Relaxed point defects in BaNb4O11 (P6322)

Each is one defect in a periodic cell, named by the atoms that it adds and removes. Nearby atoms may have rearranged, and its site needn't be the most stable one. Unless it was free, the lattice is the bulk crystal's, which may come from another functional.

Nb in place of one O atom (Ba6Nb25O65, charge +4, atomic moments summing to 0.9 μB), loosely relaxed in r2SCAN:
96
Lattice="9.5031 5.4866 0 0 10.9732 0 0 0 12.4578" pbc="T T T"
Nb 4.404 3.583 0.004
O 2.393 4.091 0.043
Nb 0.929 5.421 0.03
O 4.652 5.514 0.006
Nb 7.363 5.54 0.033
O 2.362 6.857 0.008
Nb 4.321 7.458 0.02
Nb 3.998 11.005 0.016
Nb 1.3 2.198 0.151
Nb 1.175 8.652 0.157
O 9.454 9.146 0.417
O 3.081 9.173 0.437
O 6.488 14.715 0.391
O 3.817 11.362 1.846
O 1.606 1.817 1.914
O 4.18 3.096 1.882
O 0.636 5.855 1.888
O 7.088 5.947 1.869
O 4.761 7.548 1.868
O 7.228 8.649 1.855
O 7.911 12.951 1.871
O 0.821 8.667 1.981
Ba 0.018 3.606 3.106
Ba 6.391 3.742 3.13
Ba 3.123 9.163 3.139
Nb 6.332 7.369 3.18
Nb 9.357 12.719 3.169
Nb 3.317 12.85 3.236
O 2.329 3.152 4.266
O 5.614 5.921 4.305
O 1.549 7.411 4.308
O 7.893 7.471 4.282
O 5.416 8.668 4.309
O 8.781 11.295 4.297
O 2.591 11.393 4.318
O 4.883 12.918 4.318
O 8.566 14.051 4.36
O 0.018 3.619 5.741
O 3.151 9.162 5.801
O 6.349 3.678 5.859
O 8.14 5.555 6.135
O 0.912 1.46 6.219
O 3.795 4.334 6.217
Nb 5.281 5.475 6.219
Nb 1.934 7.512 6.17
Nb 5.173 8.935 6.24
O 0.887 9.571 6.207
Nb 2.386 11.056 6.249
O 7.096 12.07 6.237
Nb 8.468 14.668 6.24
Nb 2 3.485 6.26
O 1.441 5.49 6.265
O 3.94 6.994 6.277
Nb 8.354 7.506 6.256
O 7.179 9.456 6.259
O 4.689 10.923 6.265
Nb 8.694 10.896 6.273
Nb 5.396 12.826 6.277
O 3.304 1.908 6.641
O 6.319 7.251 6.657
O 9.433 12.802 6.659
O 5.666 5.106 8.133
O 5.611 13.339 8.138
O 1.608 3.489 8.153
O 8.588 7.723 8.156
O 2.191 7.884 8.185
O 4.692 9.092 8.193
O 8.818 10.418 8.167
O 2.441 10.69 8.187
O 8.055 14.59 8.16
Ba 3.364 1.972 9.307
Nb 6.47 3.773 9.317
Ba 6.25 7.355 9.349
Nb 3.08 9.14 9.269
Ba 9.466 12.639 9.331
Nb 0.012 3.529 9.373
O 0.936 1.948 10.358
O 7.218 5.184 10.504
O 1.293 9.069 10.481
O 4.905 3.593 10.574
O 0.701 4.931 10.572
O 4.001 8.016 10.59
O 7.993 8.857 10.605
O 7.319 13.38 10.553
O 3.01 10.756 10.724
Nb 0.745 10.967 10.959
O 9.462 12.657 12.03
O 3.211 1.903 12.057
O 6.385 7.271 12.055
O 9.019 15.223 12.215
O 9.047 6.63 12.31
O 5.432 9.598 12.272
O 7.73 10.964 12.414
O 5.518 12.367 12.367
Nb 7.379 12.883 12.401
Nb 7.336 9.111 12.456

Nb in place of one O atom (Ba6Nb25O65, charge +6, atomic moments summing to 0.8 μB), loosely relaxed in r2SCAN:
96
Lattice="9.5031 5.4866 0 0 10.9732 0 0 0 12.4578" pbc="T T T"
Nb 4.318 3.599 0.015
Nb 0.825 5.441 0.03
O 2.314 6.896 0.029
Nb 4.261 7.47 0.019
Nb 1.264 2.19 0.082
O 4.596 5.507 0.08
Nb 1.187 8.721 0.124
Nb 7.212 5.541 0.178
O 6.431 3.731 0.384
O 3.059 9.249 0.374
O 9.479 9.122 0.465
O 1.571 1.75 1.831
O 7.273 8.539 1.84
O 3.82 11.338 1.849
O 7.973 13.007 1.842
O 4.132 3.075 1.855
O 0.626 5.85 1.885
O 4.751 7.567 1.871
O 0.879 8.65 1.94
O 7.09 5.916 1.956
Ba 0.021 3.586 3.132
Ba 6.355 3.703 3.125
Nb 6.286 7.439 3.219
Ba 3.124 9.147 3.158
Nb 3.287 12.748 3.186
Nb 9.448 12.759 3.195
O 2.3 3.08 4.277
O 5.603 5.95 4.308
O 1.564 7.401 4.333
O 7.86 7.503 4.323
O 5.439 8.775 4.306
O 8.765 11.308 4.281
O 4.842 12.916 4.281
O 8.593 14.069 4.303
O 2.595 11.354 4.35
O 6.356 3.726 5.781
O 9.484 9.087 5.801
O 3.227 9.111 5.873
O 0.827 1.418 6.193
Nb 1.999 3.415 6.218
Nb 5.37 5.506 6.232
O 7.988 5.493 6.205
Nb 2.064 7.417 6.236
Nb 5.318 9.241 6.222
O 0.763 9.621 6.175
Nb 2.171 10.943 6.247
Nb 8.713 10.982 6.197
O 4.926 11.081 6.238
O 7.23 12.481 6.234
Nb 5.227 13.053 6.226
O 4.002 3.984 6.259
O 1.444 5.411 6.257
O 3.778 6.576 6.311
Nb 8.315 7.379 6.253
O 7.192 9.675 6.257
Nb 8.359 14.445 6.252
O 6.228 7.365 6.63
O 0.055 7.301 6.692
O 3.215 12.762 6.66
O 5.747 5.101 8.149
O 1.539 3.423 8.165
O 8.52 7.723 8.158
O 2.253 7.934 8.184
O 4.766 9.188 8.186
O 8.755 10.514 8.193
O 2.411 10.695 8.171
O 5.59 13.342 8.185
O 8.082 14.532 8.177
Nb 9.435 9.12 9.239
Nb 3.215 9.246 9.248
Ba 3.303 1.943 9.337
Ba 0.086 7.197 9.348
Ba 6.198 7.333 9.342
Nb 6.439 14.636 9.283
O 0.863 1.729 10.415
O 7.592 5.278 10.398
O 1.227 9.474 10.534
O 4.937 3.615 10.594
O 0.659 4.894 10.571
O 3.935 7.951 10.583
O 8.004 8.768 10.612
O 3.683 10.65 10.609
O 7.407 13.479 10.597
Nb 0.004 0.019 10.731
O 0.009 7.249 11.988
O 6.311 7.211 12.043
O 3.178 12.797 12.038
O 8.893 6.704 12.378
Nb 7.427 9.031 12.435
O 5.543 9.555 12.369
O 7.935 10.94 12.4
Nb 4.201 10.994 12.44
O 5.631 12.303 12.398
Nb 7.459 12.889 12.436
O 8.964 15.271 12.396
O 2.322 4.044 12.456

Nb in place of one Ba atom (Ba5Nb25O66, charge +3), loosely relaxed in r2SCAN:
96
Lattice="9.5031 5.4866 0 0 10.9732 0 0 0 12.4578" pbc="T T T"
Nb 1.047 1.923 0.048
Nb 0.944 5.429 0.046
O 4.872 5.49 0.017
Nb 4.266 7.416 0.001
Nb 1.103 9.045 -0.001
Nb 7.52 9.048 0.042
Nb 4.154 10.97 -0.001
O 5.511 12.431 0.016
O 8.646 14.984 0.007
O 0.023 3.655 0.204
O 2.456 6.753 0.196
O 5.642 9.745 0.182
O 1.374 10.96 0.214
O 6.328 3.656 0.445
O 3.167 9.164 0.43
O 3.994 3.166 1.907
O 7.077 5.933 1.906
O 4.986 7.637 1.883
O 0.946 8.332 1.89
O 3.588 11.47 1.886
O 7.936 12.843 1.905
O 1.183 2.342 2.079
O 0.553 5.33 2.084
O 7.792 8.776 2.078
Nb 3.019 1.902 3.057
Nb 0.002 7.141 3.06
Nb 6.48 7.412 3.068
Ba 3.171 9.149 3.089
Ba 6.345 14.627 3.08
Nb 0.009 3.649 3.474
O 1.849 3.337 4.209
O 8.303 7.71 4.21
O 8.874 10.892 4.215
O 5.934 6.015 4.294
O 1.583 7.332 4.291
O 5.535 8.679 4.29
O 2.393 11.425 4.293
O 4.494 13.108 4.297
O 8.574 13.787 4.3
O 3.168 9.146 5.719
O 6.33 14.62 5.723
O 0.011 3.645 5.76
O 4.013 4.163 6.126
O 7.902 5.417 6.127
O 7.084 12.375 6.144
Nb 5.534 5.528 6.201
O 4.068 6.969 6.176
Nb 2 7.53 6.188
Nb 5.154 8.942 6.198
O 0.829 9.457 6.174
Nb 2.338 10.959 6.195
O 4.63 11.007 6.17
Nb 5.12 12.975 6.196
Nb 8.357 14.388 6.199
O 0.724 1.116 6.302
Nb 2.102 3.719 6.288
O 1.792 5.56 6.303
Nb 8.5 7.306 6.287
O 6.972 9.744 6.294
Nb 8.42 10.921 6.295
O 3.081 1.887 6.604
O 6.432 7.351 6.617
O 9.494 12.696 6.614
O 1.585 3.564 8.116
O 5.755 5.123 8.075
O 2.281 7.849 8.145
O 8.64 7.827 8.111
O 4.745 9.028 8.142
O 8.805 10.549 8.12
O 2.496 10.568 8.142
O 5.35 13.393 8.067
O 7.899 14.4 8.073
Ba 3.134 1.818 9.344
Ba 0.021 7.296 9.337
Ba 6.345 7.355 9.341
Nb 3.17 9.144 9.308
Nb 6.34 14.626 9.332
Nb 0.012 3.649 9.426
O 4.762 3.499 10.522
O 0.722 5.082 10.55
O 6.989 5.096 10.518
O 7.921 9.045 10.547
O 7.258 13.333 10.519
O 0.88 2.309 10.553
O 4.089 7.859 10.599
O 1.592 9.001 10.599
O 3.829 10.591 10.606
O 3.078 1.807 12.078
O 0.071 7.252 12.056
O 6.351 7.399 12.056
Nb 4.304 3.482 12.437
O 2.464 4.201 12.394
Nb 7.164 5.497 12.443
O 8.676 6.829 12.402
O 7.892 10.995 12.403
Nb 7.508 12.959 12.434

Nb in place of one Ba atom (Ba5Nb25O66, charge +2, atomic moments summing to 0.9 μB), loosely relaxed in r2SCAN:
96
Lattice="9.5031 5.4866 0 0 10.9732 0 0 0 12.4578" pbc="T T T"
Nb 1.067 1.933 0.044
O 4.847 5.492 0.007
Nb 4.238 7.403 0.003
Nb 7.531 9.018 0.027
Nb 1.099 9.059 0.014
Nb 4.193 10.98 0.014
O 5.54 12.423 0.01
O 8.64 15.002 0.009
Nb 0.891 5.453 0.057
O 0.025 3.652 0.23
O 2.439 6.757 0.161
O 5.677 9.771 0.202
O 1.338 10.976 0.232
O 6.32 3.664 0.433
O 3.168 9.179 0.413
O 4.011 3.161 1.895
O 7.045 5.925 1.897
O 4.944 7.631 1.874
O 0.946 8.349 1.887
O 3.595 11.478 1.883
O 7.948 12.864 1.901
O 0.608 5.432 2.037
O 1.207 2.333 2.082
O 7.73 8.73 2.068
Nb 3.021 1.921 3.085
Nb 0.036 7.114 3.082
Nb 6.448 7.417 3.072
Ba 3.154 9.162 3.086
Ba 6.34 14.628 3.083
Nb 9.482 9.052 3.469
O 1.938 3.359 4.226
O 8.223 7.663 4.244
O 8.88 10.901 4.211
O 5.904 5.995 4.295
O 1.591 7.339 4.293
O 5.501 8.673 4.284
O 2.4 11.43 4.294
O 4.522 13.1 4.297
O 8.567 13.789 4.304
O 3.168 9.142 5.723
O 6.34 14.615 5.731
O 0.014 3.624 5.763
O 4.034 4.136 6.138
O 7.892 5.412 6.132
O 7.083 12.362 6.133
Nb 2.115 3.708 6.245
Nb 5.547 5.518 6.2
O 4.066 6.961 6.191
Nb 2.019 7.513 6.209
Nb 5.158 8.942 6.208
O 0.832 9.455 6.179
Nb 8.428 10.912 6.249
Nb 2.346 10.954 6.207
O 4.622 11.005 6.171
Nb 5.126 12.981 6.203
Nb 8.372 14.384 6.188
O 0.727 1.1 6.307
O 1.816 5.557 6.311
Nb 8.505 7.301 6.29
O 6.967 9.733 6.286
O 3.087 1.882 6.611
O 6.427 7.345 6.622
O 9.501 12.687 6.611
O 1.572 3.546 8.103
O 5.755 5.119 8.08
O 8.626 7.817 8.119
O 2.28 7.864 8.15
O 4.74 9.032 8.145
O 8.804 10.545 8.097
O 2.496 10.578 8.146
O 5.356 13.38 8.076
O 7.898 14.39 8.071
Ba 3.135 1.829 9.346
Ba 0.035 7.284 9.337
Ba 6.344 7.345 9.347
Nb 3.169 9.157 9.338
Nb 6.344 14.621 9.347
Nb 0.028 3.671 9.403
O 4.759 3.496 10.524
O 0.714 5.082 10.527
O 6.991 5.099 10.516
O 7.916 9.047 10.544
O 7.265 13.334 10.514
O 0.878 2.312 10.557
O 4.08 7.858 10.589
O 1.584 9.03 10.596
O 3.854 10.597 10.607
O 0.071 7.286 12.036
O 6.325 7.4 12.049
O 3.084 1.799 12.074
Nb 4.272 3.5 12.441
O 2.438 4.194 12.384
Nb 7.153 5.51 12.445
O 8.651 6.869 12.402
O 7.973 10.996 12.409
Nb 7.523 12.969 12.454
